Relaxed surfaces of ScZr11N16 (C2/m)

Miller indices refer to the conventional cell with roughly a = 11.4 Å, b = 6.5 Å, c = 10.6 Å, beta = 105.1°. A slab's termination, or an adsorbate's site, needn't be the most stable one. Unless it was free, the lattice is the bulk crystal's, which may come from another functional.

A (10-2) slab (64 N, 4 Sc and 44 Zr atoms), relaxed in r2SCAN with the first 50 atoms held:
112
Lattice="6.4881 0 0 0 22.5128 0 0 0 26.395" pbc="T T F"
N 0 12.946 11.083
N 3.244 12.967 11.101
N 0 2.221 11.246
N 3.244 2.234 11.25
N 1.603 18.871 11.276
N 4.885 18.871 11.276
N 1.612 8.148 11.4
N 4.876 8.148 11.4
Zr 3.244 20.452 11.638
Zr 0 20.474 11.65
Zr 1.622 3.65 11.899
Zr 4.866 3.65 11.899
Zr 3.244 9.338 12.147
Zr 0 9.36 12.159
N 1.632 21.664 12.397
N 4.856 21.664 12.397
N 0 5.065 12.547
N 1.641 10.941 12.521
N 4.847 10.941 12.521
N 3.244 5.078 12.551
N 0 16.845 12.696
N 3.244 16.866 12.714
Zr 1.629 6.701 12.971
Zr 4.859 6.701 12.971
Sc 0 12.37 13.197
Zr 3.244 12.37 13.197
Zr 1.629 18.04 13.424
Zr 4.859 18.04 13.424
N 0 7.896 13.699
N 3.244 7.875 13.681
N 0 19.676 13.848
N 3.244 19.663 13.844
N 1.641 13.8 13.874
N 4.847 13.8 13.874
N 1.632 3.077 13.998
N 4.856 3.077 13.998
Zr 0 15.381 14.236
Zr 3.244 15.402 14.248
Zr 1.622 21.091 14.496
Zr 4.866 21.091 14.496
Zr 0 4.267 14.745
Zr 3.244 4.288 14.757
N 1.612 16.593 14.995
N 4.876 16.593 14.995
N 0 0.007 15.149
N 1.603 5.869 15.119
N 4.885 5.869 15.119
N 3.244 22.507 15.145
N 0 11.795 15.312
N 3.244 11.774 15.294
N 0 4.638 7.575
N 3.244 4.64 7.577
Zr 1.621 5.684 8.273
Zr 4.867 5.684 8.273
N 0 7.378 8.699
N 3.244 7.374 8.705
N 1.625 1.707 8.799
N 4.863 1.707 8.799
N 1.636 13.303 8.87
N 4.852 13.303 8.87
Zr 0 3.038 9.004
Zr 3.244 3.042 9.01
Zr 1.622 8.623 9.408
Zr 4.867 8.623 9.408
Zr 0 14.368 9.566
Zr 3.244 14.391 9.591
N 1.62 4.377 9.878
N 4.868 4.377 9.878
N 0 10.135 9.918
N 3.244 10.125 9.91
N 1.596 16.048 10.02
N 4.892 16.048 10.02
N 3.244 21.872 10.149
N 0 21.883 10.154
Zr 1.617 11.795 10.315
Zr 4.871 11.795 10.315
Zr 1.623 0.589 10.61
Zr 4.866 0.589 10.61
Zr 0 17.312 10.685
Sc 3.244 17.337 10.693
Zr 1.612 1.574 15.401
Zr 4.876 1.574 15.401
Zr 0 7.495 15.715
Sc 3.244 7.462 15.7
Zr 1.616 12.939 16.077
Zr 4.872 12.939 16.077
N 0 2.747 16.314
N 3.244 2.783 16.346
N 1.598 8.694 16.398
N 4.89 8.694 16.398
N 0 14.641 16.495
N 3.244 14.654 16.5
N 1.613 20.45 16.656
N 4.875 20.45 16.656
Zr 3.244 10.374 16.823
Zr 0 10.401 16.854
Zr 1.622 16.111 16.965
Zr 4.866 16.111 16.965
Zr 0 21.531 17.444
Zr 3.244 21.518 17.423
N 1.637 11.464 17.534
N 4.852 11.464 17.534
N 0 17.419 17.743
N 3.244 17.423 17.735
N 1.651 0.834 17.897
N 4.837 0.834 17.897
Sc 0 2.082 18.132
Zr 3.244 2.065 18.156
Zr 1.621 19.002 18.207
Zr 4.867 19.002 18.207
N 0 20.142 18.891
N 3.244 20.135 18.883

A (10-2) slab (64 N, 4 Sc and 44 Zr atoms), relaxed in r2SCAN with the first 56 atoms held:
112
Lattice="6.4881 0 0 0 22.5128 0 0 0 26.395" pbc="T T F"
N 0 4.638 6.325
N 3.244 4.64 6.327
Zr 1.621 5.684 7.023
Zr 4.867 5.684 7.023
N 0 7.378 7.449
N 1.625 1.707 7.549
N 4.863 1.707 7.549
N 3.244 7.374 7.455
N 1.636 13.303 7.62
N 4.852 13.303 7.62
Zr 0 3.038 7.754
Zr 3.244 3.042 7.76
Zr 1.622 8.623 8.158
Zr 4.867 8.623 8.158
Zr 0 14.368 8.316
Zr 3.244 14.391 8.341
N 1.62 4.377 8.628
N 4.868 4.377 8.628
N 0 10.135 8.668
N 3.244 10.125 8.66
N 1.596 16.048 8.77
N 4.892 16.048 8.77
N 0 21.883 8.904
N 3.244 21.872 8.899
Zr 1.617 11.795 9.065
Zr 4.871 11.795 9.065
Zr 1.623 0.589 9.36
Zr 4.866 0.589 9.36
Zr 0 17.312 9.435
Sc 3.244 17.337 9.443
N 0 12.946 9.833
N 3.244 12.967 9.851
N 0 2.221 9.996
N 3.244 2.234 10
N 1.603 18.871 10.026
N 4.885 18.871 10.026
N 1.612 8.148 10.15
N 4.876 8.148 10.15
Zr 0 20.474 10.4
Zr 3.244 20.452 10.388
Zr 1.622 3.65 10.649
Zr 4.866 3.65 10.649
Zr 3.244 9.338 10.897
Zr 0 9.36 10.909
N 1.632 21.664 11.147
N 4.856 21.664 11.147
N 0 5.065 11.297
N 3.244 5.078 11.301
N 1.641 10.941 11.271
N 4.847 10.941 11.271
N 0 16.845 11.446
N 3.244 16.866 11.464
Zr 1.629 6.701 11.721
Zr 4.859 6.701 11.721
Sc 0 12.37 11.947
Zr 3.244 12.37 11.947
Zr 1.633 18.058 12.157
Zr 4.855 18.058 12.157
N 0 7.906 12.443
N 3.244 7.88 12.413
N 1.642 13.849 12.608
N 4.846 13.849 12.608
N 0 19.707 12.645
N 3.244 19.689 12.642
N 1.632 3.092 12.814
N 4.856 3.092 12.814
Zr 0 15.331 12.969
Zr 3.244 15.364 12.979
Zr 1.622 21.109 13.152
Zr 4.866 21.109 13.152
Zr 0 4.379 13.517
Zr 3.244 4.397 13.502
N 1.609 16.632 13.738
N 4.879 16.632 13.738
N 0 0.104 13.921
N 3.244 0.096 13.931
N 1.615 5.872 13.907
N 4.873 5.872 13.907
N 3.244 11.785 14.043
N 0 11.807 14.07
Zr 1.611 1.626 14.203
Zr 4.877 1.626 14.203
Zr 0 7.545 14.473
Sc 3.244 7.508 14.452
Zr 1.617 12.972 14.842
Zr 4.871 12.972 14.842
N 0 2.858 15.13
N 1.599 8.724 15.149
N 4.889 8.724 15.149
N 3.244 2.893 15.164
N 0 14.639 15.213
N 3.244 14.654 15.221
N 1.613 20.497 15.374
N 4.875 20.497 15.374
Zr 0 10.439 15.619
Zr 3.244 10.409 15.586
Zr 1.622 16.159 15.692
Zr 4.866 16.159 15.692
Zr 0 21.572 16.143
Zr 3.244 21.567 16.124
N 1.638 11.5 16.295
N 4.85 11.5 16.295
N 3.244 17.444 16.449
N 0 17.438 16.459
N 1.655 0.882 16.658
N 4.833 0.882 16.658
Sc 0 2.12 16.902
Zr 3.244 2.119 16.932
Zr 1.622 19.054 16.92
Zr 4.866 19.054 16.92
N 0 20.173 17.604
N 3.244 20.165 17.597

A (10-2) slab (64 N, 4 Sc and 44 Zr atoms), relaxed in r2SCAN with the first 58 atoms held:
112
Lattice="6.4881 0 0 0 22.5128 0 0 0 26.395" pbc="T T F"
N 0 20.142 6.254
N 3.244 20.135 6.262
Zr 1.621 19.002 6.937
Zr 4.867 19.002 6.937
Sc 0 2.082 7.013
Zr 3.244 2.065 6.989
N 1.651 0.834 7.248
N 4.837 0.834 7.248
N 0 17.419 7.401
N 3.244 17.423 7.41
N 1.637 11.464 7.611
N 4.852 11.464 7.611
Zr 0 21.531 7.701
Zr 3.244 21.518 7.722
Zr 1.622 16.111 8.18
Zr 4.866 16.111 8.18
Zr 0 10.401 8.291
Zr 3.244 10.374 8.322
N 1.613 20.45 8.489
N 4.875 20.45 8.489
N 3.244 14.654 8.645
N 1.598 8.694 8.747
N 4.89 8.694 8.747
N 0 14.641 8.65
N 0 2.747 8.831
N 3.244 2.783 8.799
Zr 1.616 12.939 9.067
Zr 4.872 12.939 9.067
Zr 0 7.495 9.43
Sc 3.244 7.462 9.445
Zr 1.612 1.574 9.744
Zr 4.876 1.574 9.744
N 0 11.795 9.833
N 3.244 11.774 9.851
N 0 0.007 9.996
N 1.603 5.869 10.026
N 4.885 5.869 10.026
N 3.244 22.507 10
N 1.612 16.593 10.15
N 4.876 16.593 10.15
Zr 0 4.267 10.4
Zr 3.244 4.288 10.388
Zr 1.622 21.091 10.649
Zr 4.866 21.091 10.649
Zr 0 15.381 10.909
Zr 3.244 15.402 10.897
N 1.632 3.077 11.147
N 4.856 3.077 11.147
N 1.641 13.8 11.271
N 4.847 13.8 11.271
N 0 19.676 11.297
N 3.244 19.663 11.301
N 0 7.896 11.446
N 3.244 7.875 11.464
Zr 1.629 18.04 11.721
Zr 4.859 18.04 11.721
Sc 0 12.37 11.947
Zr 3.244 12.37 11.947
Zr 1.631 6.643 12.19
Zr 4.857 6.643 12.19
N 0 16.826 12.426
N 3.244 16.854 12.395
N 0 5.063 12.525
N 3.244 5.074 12.512
N 1.641 10.905 12.609
N 4.847 10.905 12.609
N 1.626 21.641 12.698
N 4.862 21.641 12.698
Zr 0 9.398 12.95
Zr 3.244 9.362 12.956
Zr 1.619 3.579 13.333
Zr 4.869 3.579 13.333
Zr 0 20.48 13.511
Zr 3.244 20.475 13.52
N 1.61 8.118 13.737
N 4.878 8.118 13.737
N 0 2.261 13.91
N 3.244 2.261 13.914
N 1.608 18.803 13.873
N 4.88 18.803 13.873
N 3.244 12.98 14.027
N 0 12.959 14.051
Zr 0 17.289 14.437
Sc 3.244 17.316 14.427
Zr 1.623 0.565 14.602
Zr 4.865 0.565 14.602
Zr 1.617 11.787 14.826
Zr 4.871 11.787 14.826
N 0 21.867 15.003
N 3.244 21.862 15.006
N 1.598 16.012 15.12
N 4.89 16.012 15.12
N 0 10.145 15.207
N 3.244 10.133 15.221
N 1.622 4.382 15.294
N 4.866 4.382 15.294
Zr 0 14.359 15.581
Zr 3.244 14.385 15.554
Zr 1.622 8.614 15.7
Zr 4.866 8.614 15.7
Zr 0 3.032 16.194
Zr 3.244 3.033 16.19
N 1.637 13.284 16.276
N 4.851 13.284 16.276
N 1.622 1.709 16.371
N 4.866 1.709 16.371
N 0 7.374 16.441
N 3.244 7.366 16.432
Zr 1.623 5.698 16.885
Zr 4.865 5.698 16.885
N 0 4.65 17.599
N 3.244 4.651 17.598

A (10-2) slab with F added as an adsorbate (1 F, 64 N, 4 Sc and 44 Zr atoms), relaxed in r2SCAN with the first 56 atoms held:
113
Lattice="6.4881 0 0 0 22.5128 0 0 0 26.395" pbc="T T F"
N 0 4.638 6.325
N 3.244 4.64 6.327
Zr 1.621 5.684 7.023
Zr 4.867 5.684 7.023
N 0 7.378 7.449
N 1.625 1.707 7.549
N 4.863 1.707 7.549
N 3.244 7.374 7.455
N 1.636 13.303 7.62
N 4.852 13.303 7.62
Zr 0 3.038 7.754
Zr 3.244 3.042 7.76
Zr 1.622 8.623 8.158
Zr 4.867 8.623 8.158
Zr 0 14.368 8.316
Zr 3.244 14.391 8.341
N 1.62 4.377 8.628
N 4.868 4.377 8.628
N 0 10.135 8.668
N 3.244 10.125 8.66
N 1.596 16.048 8.77
N 4.892 16.048 8.77
N 0 21.883 8.904
N 3.244 21.872 8.899
Zr 1.617 11.795 9.065
Zr 4.871 11.795 9.065
Zr 1.623 0.589 9.36
Zr 4.866 0.589 9.36
Zr 0 17.312 9.435
Sc 3.244 17.337 9.443
N 0 12.946 9.833
N 3.244 12.967 9.851
N 0 2.221 9.996
N 3.244 2.234 10
N 1.603 18.871 10.026
N 4.885 18.871 10.026
N 1.612 8.148 10.15
N 4.876 8.148 10.15
Zr 0 20.474 10.4
Zr 3.244 20.452 10.388
Zr 1.622 3.65 10.649
Zr 4.866 3.65 10.649
Zr 3.244 9.338 10.897
Zr 0 9.36 10.909
N 1.632 21.664 11.147
N 4.856 21.664 11.147
N 0 5.065 11.297
N 3.244 5.078 11.301
N 1.641 10.941 11.271
N 4.847 10.941 11.271
N 0 16.845 11.446
N 3.244 16.866 11.464
Zr 1.629 6.701 11.721
Zr 4.859 6.701 11.721
Sc 0 12.37 11.947
Zr 3.244 12.37 11.947
Zr 1.633 18.057 12.16
Zr 4.856 18.066 12.165
N 0 7.909 12.442
N 3.244 7.882 12.412
N 1.642 13.846 12.607
N 4.846 13.846 12.607
N 0.003 19.701 12.638
N 3.242 19.683 12.635
N 1.631 3.101 12.801
N 4.854 3.095 12.823
Zr 0 15.334 12.968
Zr 3.245 15.367 12.977
Zr 1.624 21.092 13.164
Zr 4.867 21.134 13.17
Zr 0.002 4.362 13.524
Zr 3.24 4.379 13.509
N 1.609 16.628 13.737
N 4.88 16.631 13.737
N 3.255 0.082 13.92
N 6.479 0.092 13.913
N 1.614 5.883 13.903
N 4.874 5.882 13.905
N 3.244 11.782 14.039
N 0 11.804 14.066
Zr 1.607 1.608 14.192
Zr 4.878 1.646 14.26
Sc 3.244 7.498 14.448
Zr 0 7.535 14.468
Zr 1.617 12.974 14.839
Zr 4.871 12.974 14.84
N 0.014 2.85 15.118
N 1.598 8.727 15.144
N 4.889 8.726 15.146
N 3.223 2.888 15.153
N 0 14.632 15.211
N 3.245 14.646 15.219
N 1.617 20.492 15.361
N 4.881 20.503 15.36
Zr 0 10.433 15.612
Zr 3.244 10.404 15.579
Zr 1.623 16.161 15.695
Zr 4.866 16.163 15.695
Zr 0.007 21.596 16.138
Zr 3.245 21.587 16.115
N 1.638 11.495 16.291
N 4.85 11.496 16.291
N 0.001 17.433 16.45
N 3.245 17.438 16.438
N 1.655 0.805 16.527
N 4.832 0.925 16.699
Sc 0.077 2.148 16.937
Zr 3.136 2.133 16.947
Zr 1.626 19.064 16.907
Zr 4.871 19.068 16.906
N 0.005 20.177 17.593
N 3.249 20.166 17.584
F 1.575 3.16 18.028

A (10-2) slab with F added as an adsorbate (1 F, 64 N, 4 Sc and 44 Zr atoms), relaxed in r2SCAN with the first 56 atoms held:
113
Lattice="6.4881 0 0 0 22.5128 0 0 0 26.395" pbc="T T F"
N 0 4.638 6.325
N 3.244 4.64 6.327
Zr 1.621 5.684 7.023
Zr 4.867 5.684 7.023
N 0 7.378 7.449
N 1.625 1.707 7.549
N 4.863 1.707 7.549
N 3.244 7.374 7.455
N 1.636 13.303 7.62
N 4.852 13.303 7.62
Zr 0 3.038 7.754
Zr 3.244 3.042 7.76
Zr 1.622 8.623 8.158
Zr 4.867 8.623 8.158
Zr 0 14.368 8.316
Zr 3.244 14.391 8.341
N 1.62 4.377 8.628
N 4.868 4.377 8.628
N 0 10.135 8.668
N 3.244 10.125 8.66
N 1.596 16.048 8.77
N 4.892 16.048 8.77
N 0 21.883 8.904
N 3.244 21.872 8.899
Zr 1.617 11.795 9.065
Zr 4.871 11.795 9.065
Zr 1.623 0.589 9.36
Zr 4.866 0.589 9.36
Zr 0 17.312 9.435
Sc 3.244 17.337 9.443
N 0 12.946 9.833
N 3.244 12.967 9.851
N 0 2.221 9.996
N 3.244 2.234 10
N 1.603 18.871 10.026
N 4.885 18.871 10.026
N 1.612 8.148 10.15
N 4.876 8.148 10.15
Zr 0 20.474 10.4
Zr 3.244 20.452 10.388
Zr 1.622 3.65 10.649
Zr 4.866 3.65 10.649
Zr 3.244 9.338 10.897
Zr 0 9.36 10.909
N 1.632 21.664 11.147
N 4.856 21.664 11.147
N 0 5.065 11.297
N 3.244 5.078 11.301
N 1.641 10.941 11.271
N 4.847 10.941 11.271
N 0 16.845 11.446
N 3.244 16.866 11.464
Zr 1.629 6.701 11.721
Zr 4.859 6.701 11.721
Sc 0 12.37 11.947
Zr 3.244 12.37 11.947
Zr 1.633 18.061 12.163
Zr 4.855 18.061 12.163
N 0 7.909 12.441
N 3.244 7.882 12.412
N 1.642 13.845 12.606
N 4.846 13.845 12.606
N 0 19.701 12.639
N 3.244 19.683 12.636
N 1.626 3.097 12.809
N 4.862 3.097 12.809
Zr 0 15.333 12.966
Zr 3.244 15.366 12.976
Zr 1.621 21.113 13.167
Zr 4.867 21.113 13.167
Zr 0 4.368 13.52
Zr 3.244 4.378 13.518
N 1.609 16.628 13.737
N 4.879 16.628 13.737
N 0 0.085 13.918
N 3.244 0.08 13.926
N 1.614 5.881 13.903
N 4.874 5.881 13.903
N 3.244 11.78 14.037
N 0 11.801 14.064
Zr 1.614 1.63 14.217
Zr 4.874 1.63 14.217
Zr 0 7.536 14.469
Sc 3.244 7.498 14.45
Zr 1.617 12.97 14.838
Zr 4.871 12.97 14.838
N 0 2.854 15.133
N 3.244 2.873 15.126
N 1.598 8.727 15.142
N 4.89 8.727 15.142
N 0 14.629 15.208
N 3.244 14.642 15.217
N 1.617 20.49 15.366
N 4.871 20.49 15.366
Zr 0 10.432 15.613
Zr 3.244 10.402 15.579
Zr 1.622 16.155 15.694
Zr 4.866 16.155 15.694
Zr 0 21.586 16.143
Zr 3.244 21.564 16.12
N 1.638 11.495 16.289
N 4.85 11.495 16.289
N 3.244 17.43 16.441
N 0 17.425 16.451
N 1.618 0.859 16.64
N 4.871 0.859 16.64
Sc 0 2.113 16.92
Zr 1.621 19.053 16.912
Zr 4.867 19.053 16.912
Zr 3.244 2.108 16.951
N 0 20.163 17.595
N 3.244 20.152 17.589
F 3.244 3.413 18.432
